Relaxed surfaces of ZrBeSi (P63/mmc)

Miller indices refer to the conventional cell with roughly a = 3.7 Å, c = 7.2 Å. A slab's termination, or an adsorbate's site, needn't be the most stable one. Unless it was free, the lattice is the bulk crystal's, which may come from another functional.

A (0001) slab (2 Be, 2 Si and 2 Zr atoms), relaxed in RPBE with the first 3 atoms held:
6
Lattice="3.7593 0 0 -1.8797 3.2557 0 0 0 20.4577" pbc="T T F"
Zr 0 0 9.319
Si 1.88 1.085 11.138
Be 0 2.17 11.138
Si 0 2.17 7.589
Be 1.88 1.085 7.67
Zr 0 0 12.77

A (0001) slab (2 Be, 2 Si and 2 Zr atoms), relaxed in RPBE with the first 3 atoms held:
6
Lattice="3.7593 0 0 -1.8797 3.2557 0 0 0 20.4577" pbc="T T F"
Si 0 2.17 6.339
Be 1.88 1.085 6.42
Zr 0 0 8.069
Si 1.88 1.085 9.886
Be 0 2.17 9.993
Zr 0 0 11.547

A (0001) slab with CO added as an adsorbate (6 Be, 1 C, 1 O, 6 Si and 6 Zr atoms), relaxed in RPBE with the first 9 atoms held:
20
Lattice="0 6.5113 0 -5.639 3.2557 0 0 0 20.4577" pbc="T T F"
Si -3.759 2.17 6.339
Si 0 2.17 6.339
Si -1.88 5.426 6.339
Be -1.88 1.085 6.42
Be -3.759 4.341 6.42
Be 0 4.341 6.42
Zr 0 0 8.069
Zr -1.88 3.256 8.069
Zr -3.759 6.511 8.069
Be -1.886 5.423 9.793
Si -1.883 1.104 9.871
Si -3.764 4.338 9.852
Si -5.624 7.585 9.871
Be -3.756 2.177 10.068
Be -5.632 5.426 10.068
Zr -1.891 3.434 11.619
Zr -3.61 6.412 11.619
Zr -0.18 6.408 11.627
C -1.738 5.508 12.746
O -2.843 4.87 13.148

A (0001) slab with CO added as an adsorbate (6 Be, 1 C, 1 O, 6 Si and 6 Zr atoms), relaxed in RPBE with the first 9 atoms held:
20
Lattice="0 6.5113 0 -5.639 3.2557 0 0 0 20.4577" pbc="T T F"
Si -3.759 2.17 6.339
Si 0 2.17 6.339
Si -1.88 5.426 6.339
Be -1.88 1.085 6.42
Be -3.759 4.341 6.42
Be 0 4.341 6.42
Zr 0 0 8.069
Zr -1.88 3.256 8.069
Zr -3.759 6.511 8.069
Si -1.88 1.085 9.723
Be -3.759 2.176 9.992
Be -0.01 2.165 9.961
Si -3.768 4.344 9.977
Si -0.002 4.332 9.977
Be -1.874 5.424 9.992
Zr -0.202 0.129 11.659
Zr -1.869 3.016 11.659
Zr -3.524 6.647 11.671
C -2.01 7.521 12.864
O -0.885 1.66 13.228
